Relaxed crystal structures

Cs6Na2Te (Fm-3m), relaxed in r2SCAN+rVV10:
{"group": "Fm-3m", "cell": {"a": 14.564}, "sites": [["Na", "8c", 0.25, 0.25, 0.25], ["Te", "4a", 0, 0, 0], ["Cs", "24e", 0.2484, 0, 0]]}

Cs6Na2Pb (Fm-3m), relaxed in r2SCAN+rVV10:
{"group": "Fm-3m", "cell": {"a": 14.328}, "sites": [["Na", "8c", 0.25, 0.25, 0.25], ["Pb", "4a", 0, 0, 0], ["Cs", "24e", 0.2546, 0, 0]]}

Cs6PtTe2 (Fm-3m), relaxed in r2SCAN+rVV10:
{"group": "Fm-3m", "cell": {"a": 11.78}, "sites": [["Te", "8c", 0.25, 0.25, 0.25], ["Pt", "4a", 0, 0, 0], ["Cs", "24e", 0.2608, 0, 0]]}

Cs6HgBi2 (Fm-3m), relaxed in r2SCAN+rVV10:
{"group": "Fm-3m", "cell": {"a": 12.236}, "sites": [["Bi", "8c", 0.25, 0.25, 0.25], ["Hg", "4a", 0, 0, 0], ["Cs", "24e", 0.273, 0, 0]]}
